Relaxed structures: Pnma LaLuO3(100) on R-3m NaYS2(10-14)

2 cells of LaLuO3(100) on 3 of NaYS2(10-14), with [010] along [20-2-1]; the film is strained by +2.8% and −3.7% in the plane and +0.5% along its normal. The learned potential PET-MAD placed the film on the substrate, for up to three pairs of terminations. DFT then relaxed up to 6 Å on each side of the interface, with the rest of the substrate held and the rest of the film rigid, and the same atoms of each slab alone.

The interface (28 La, 28 Lu, 21 Na, 84 O, 42 S and 21 Y atoms), relaxed in r2SCAN+rVV10:
224
Lattice="0 7.9919 0 -11.8761 0 0 0 0 53.76" pbc="T T F"
S -9.894 6.346 7.305
S -5.935 6.346 7.305
S -1.977 6.346 7.305
Na -11.873 4.247 7.426
Na -7.914 4.247 7.426
Na -3.955 4.247 7.426
S -9.896 2.053 7.503
S -5.938 2.053 7.503
S -1.979 2.053 7.503
Y -11.874 0.126 7.589
Y -7.916 0.126 7.589
Y -3.957 0.126 7.589
S -7.917 0.292 10.229
S -3.959 0.292 10.229
S 0 0.292 10.229
Y -9.897 2.21 10.234
Y -5.938 2.21 10.234
Y -1.979 2.21 10.234
Na -9.898 6.169 10.223
Na -5.94 6.169 10.223
Na -1.981 6.169 10.223
S -7.918 4.085 10.324
S -3.96 4.085 10.324
S -0.001 4.085 10.324
S -9.897 2.248 12.995
S -5.938 2.248 12.995
S -1.979 2.248 12.995
Na -7.917 0.148 13.066
Na -3.959 0.148 13.066
Na 0 0.148 13.066
Y -7.917 4.144 13.066
Y -3.959 4.144 13.066
Y 0 4.144 13.066
S -9.897 6.041 13.136
S -5.938 6.041 13.136
S -1.979 6.041 13.136
S -7.917 4.208 15.807
S -3.959 4.208 15.807
S 0 4.208 15.807
S -7.917 0.01 15.949
S -3.959 0.01 15.949
S 0 0.01 15.949
Na -9.897 2.109 15.878
Na -5.938 2.109 15.878
Na -1.979 2.109 15.878
Y -9.897 6.105 15.878
Y -5.938 6.105 15.878
Y -1.979 6.105 15.878
S -9.897 6.169 18.619
S -5.938 6.169 18.619
S -1.979 6.169 18.619
Y -7.917 0.074 18.69
Y -3.959 0.074 18.69
Y 0 0.074 18.69
Na -7.917 4.07 18.69
Na -3.959 4.07 18.69
Na 0 4.07 18.69
S -9.897 1.971 18.761
S -5.938 1.971 18.761
S -1.979 1.971 18.761
S -3.958 0.14 21.377
S -3.957 3.94 21.423
S -11.859 0.125 21.465
S -7.933 0.121 21.463
Y -5.987 2.025 21.472
Y -1.938 2.017 21.477
Na -9.889 6.001 21.486
Na -1.937 6.035 21.497
Y -9.888 2.049 21.608
Na -5.986 6.035 21.552
S -11.864 3.932 21.681
S -7.93 3.94 21.706
Y -3.968 4.006 23.996
S -5.809 2.061 24.148
Na -3.96 7.931 24.076
S -2.107 2.076 24.188
S -9.885 2.05 24.368
S -2.064 5.866 24.399
Na -7.714 0.046 24.532
Na -0.207 0.035 24.487
Y -0.125 3.908 24.528
S -5.83 5.827 24.547
Y -7.769 3.884 24.59
S -9.877 5.643 25.377
O -0.761 3.83 26.589
O -0.934 0.232 26.744
O -7.144 3.799 26.686
O -7.079 0.242 26.811
O -4.252 2.081 27.217
La -1.869 6.09 27.391
La -7.836 6.102 27.552
Lu -5.116 0.172 27.67
La -2.006 2.045 27.736
O -10.234 2.069 27.746
Lu -5.13 3.969 27.666
Lu -10.98 0.104 27.781
Lu -10.884 4.069 27.794
O -5.489 6.058 27.941
La -7.993 1.997 28.011
O -11.594 6.07 28.176
O -3.18 4.467 28.679
O -3.181 7.648 28.718
O -9.119 4.584 28.933
O -9.131 7.6 28.898
O -6.075 0.531 29.491
O -6.106 3.585 29.451
O -0.137 3.646 29.549
O -0.128 0.502 29.574
O -2.713 2.068 30.258
La -4.819 6.074 30.306
O -8.562 2.065 30.436
La -10.864 6.07 30.453
Lu -1.989 0.101 30.607
Lu -1.989 4.039 30.59
Lu -7.9 0.054 30.684
Lu -7.901 4.08 30.67
La -10.873 2.08 30.906
O -7.124 6.064 30.865
O -1.377 6.065 30.907
La -4.959 2.072 30.959
O -3.803 4.476 31.765
O -3.797 7.651 31.777
O -9.666 4.547 31.857
O -9.661 7.578 31.86
O -6.754 0.523 32.484
O -0.816 0.523 32.484
O -6.754 3.616 32.483
O -0.816 3.616 32.483
O -10.142 2.069 33.332
O -4.204 2.069 33.332
La -7.927 6.065 33.339
La -1.988 6.065 33.339
Lu -10.858 0.071 33.633
Lu -4.92 0.071 33.633
Lu -10.858 4.067 33.633
Lu -4.92 4.067 33.633
La -7.852 2.069 33.921
La -1.914 2.069 33.921
O -11.577 6.065 33.935
O -5.638 6.065 33.935
O -9.022 4.52 34.778
O -3.084 4.52 34.778
O -9.016 7.615 34.774
O -3.078 7.615 34.774
O -6.049 0.521 35.481
O -0.111 0.521 35.481
O -6.052 3.615 35.48
O -0.114 3.615 35.48
O -8.603 2.07 36.323
O -2.665 2.07 36.323
La -10.819 6.065 36.336
La -4.881 6.065 36.336
Lu -7.887 0.072 36.623
Lu -1.949 0.072 36.623
Lu -7.888 4.069 36.622
Lu -1.95 4.069 36.622
La -10.894 2.07 36.914
La -4.956 2.07 36.914
O -7.168 6.066 36.927
O -1.23 6.066 36.927
O -9.721 4.521 37.774
O -3.783 4.521 37.774
O -9.725 7.612 37.772
O -3.786 7.612 37.772
O -6.754 0.523 38.47
O -0.816 0.523 38.47
O -6.754 3.616 38.469
O -0.816 3.616 38.469
O -10.142 2.069 39.318
O -4.204 2.069 39.318
La -7.927 6.065 39.325
La -1.988 6.065 39.325
Lu -10.858 0.071 39.618
Lu -4.92 0.071 39.618
Lu -10.858 4.067 39.619
Lu -4.92 4.067 39.619
La -7.852 2.069 39.907
La -1.914 2.069 39.907
O -11.577 6.065 39.92
O -5.638 6.065 39.92
O -9.022 4.52 40.764
O -3.084 4.52 40.764
O -9.016 7.615 40.76
O -3.078 7.615 40.76
O -6.049 0.521 41.467
O -0.111 0.521 41.467
O -6.052 3.615 41.465
O -0.114 3.615 41.465
La -10.815 6.066 42.275
La -4.877 6.066 42.275
O -8.576 2.071 42.369
O -2.638 2.071 42.369
Lu -7.851 0.065 42.643
Lu -1.913 0.065 42.643
Lu -7.852 4.077 42.643
Lu -1.914 4.077 42.643
La -10.941 2.069 42.96
La -5.003 2.069 42.96
O -7.131 6.066 42.957
O -1.193 6.066 42.957
O -9.738 4.516 43.714
O -3.8 4.516 43.714
O -9.74 7.615 43.711
O -3.802 7.615 43.711
O -6.619 0.555 44.438
O -0.68 0.555 44.438
O -6.62 3.584 44.44
O -0.682 3.584 44.44
O -10.265 2.07 45.372
O -4.327 2.07 45.372
La -7.783 6.065 45.459
La -1.845 6.065 45.459
Lu -10.669 4.18 45.557
Lu -4.731 4.18 45.557
Lu -10.669 7.952 45.555
Lu -4.731 7.952 45.555
La -7.972 2.07 45.813
La -2.034 2.07 45.813
O -11.523 6.065 46.03
O -5.585 6.065 46.03
O -8.733 4.209 46.466
O -2.795 4.209 46.466
O -8.734 7.919 46.463
O -2.796 7.919 46.463

The strained slab of Pnma LaLuO3(100) alone (28 La, 28 Lu and 84 O atoms), relaxed in r2SCAN+rVV10:
140
Lattice="0 7.9919 0 -11.8761 0 0 0 0 33.6" pbc="T T F"
O -7.037 0.209 6.999
O -1.099 0.209 7
O -7.037 3.927 6.999
O -1.099 3.927 6.999
O -10.218 2.068 7.417
O -4.28 2.068 7.417
La -7.805 6.064 7.68
La -1.867 6.064 7.681
Lu -11.053 0.18 7.888
Lu -5.115 0.179 7.888
Lu -11.053 3.957 7.888
Lu -5.115 3.957 7.888
La -8.003 2.068 7.993
La -2.065 2.068 7.993
O -11.39 6.064 8.018
O -5.453 6.064 8.018
O -9.177 4.52 9.014
O -3.239 4.52 9.014
O -9.176 7.608 9.014
O -3.239 7.608 9.014
O -6.059 0.518 9.707
O -0.121 0.518 9.707
O -6.059 3.617 9.707
O -0.121 3.617 9.707
O -8.629 2.068 10.498
O -2.691 2.068 10.498
La -10.762 6.064 10.484
La -4.824 6.064 10.484
Lu -7.919 0.082 10.796
Lu -1.981 0.082 10.796
Lu -7.918 4.053 10.796
Lu -1.98 4.053 10.796
O -7.202 6.064 10.972
O -1.264 6.064 10.972
La -10.891 2.068 11.133
La -4.953 2.068 11.133
O -9.687 4.531 11.997
O -3.749 4.531 11.997
O -9.688 7.596 11.996
O -3.75 7.596 11.996
O -6.762 0.521 12.65
O -0.824 0.521 12.65
O -6.761 3.614 12.649
O -0.823 3.614 12.649
O -10.149 2.067 13.498
O -4.211 2.067 13.498
La -7.934 6.063 13.505
La -1.996 6.063 13.505
Lu -10.866 0.07 13.798
Lu -4.928 0.07 13.798
Lu -10.866 4.066 13.799
Lu -4.928 4.066 13.799
La -7.859 2.067 14.087
La -1.921 2.067 14.087
O -11.584 6.063 14.1
O -5.646 6.063 14.1
O -9.03 4.518 14.944
O -3.091 4.518 14.944
O -9.024 7.613 14.94
O -3.086 7.613 14.94
O -6.057 0.52 15.647
O -0.119 0.52 15.647
O -6.059 3.614 15.645
O -0.121 3.614 15.645
O -8.61 2.069 16.489
O -2.672 2.069 16.489
La -10.827 6.064 16.502
La -4.889 6.064 16.502
Lu -7.894 0.07 16.789
Lu -1.956 0.07 16.789
Lu -7.895 4.068 16.788
Lu -1.957 4.068 16.788
La -10.902 2.068 17.08
La -4.963 2.068 17.08
O -7.175 6.064 17.093
O -1.237 6.064 17.093
O -9.729 4.519 17.94
O -3.791 4.519 17.94
O -9.732 7.61 17.938
O -3.794 7.61 17.938
O -6.762 0.521 18.636
O -0.824 0.521 18.636
O -6.761 3.614 18.635
O -0.823 3.614 18.635
O -10.149 2.067 19.484
O -4.211 2.067 19.484
La -7.934 6.063 19.49
La -1.996 6.063 19.49
Lu -10.866 0.07 19.784
Lu -4.928 0.07 19.784
Lu -10.866 4.066 19.785
Lu -4.928 4.066 19.785
La -7.859 2.067 20.072
La -1.921 2.067 20.072
O -11.584 6.063 20.086
O -5.646 6.063 20.086
O -9.03 4.518 20.93
O -3.091 4.518 20.93
O -9.024 7.613 20.926
O -3.086 7.613 20.926
O -6.057 0.52 21.633
O -0.119 0.52 21.633
O -6.059 3.614 21.631
O -0.121 3.614 21.631
La -10.822 6.064 22.441
La -4.884 6.064 22.441
O -8.584 2.069 22.535
O -2.646 2.069 22.535
Lu -7.858 0.063 22.809
Lu -1.92 0.063 22.809
Lu -7.86 4.075 22.808
Lu -1.921 4.075 22.808
La -10.949 2.068 23.126
La -5.011 2.068 23.126
O -7.138 6.065 23.123
O -1.2 6.065 23.123
O -9.746 4.515 23.88
O -3.808 4.515 23.88
O -9.747 7.613 23.877
O -3.809 7.613 23.877
O -6.626 0.553 24.604
O -0.688 0.553 24.604
O -6.627 3.582 24.605
O -0.689 3.582 24.605
O -10.272 2.068 25.538
O -4.334 2.068 25.538
La -7.791 6.063 25.624
La -1.853 6.063 25.624
Lu -10.676 4.178 25.723
Lu -4.738 4.178 25.723
Lu -10.676 7.951 25.721
Lu -4.738 7.951 25.721
La -7.979 2.068 25.979
La -2.041 2.068 25.979
O -11.53 6.064 26.196
O -5.592 6.064 26.196
O -8.741 4.207 26.632
O -2.803 4.207 26.632
O -8.742 7.917 26.629
O -2.804 7.917 26.629
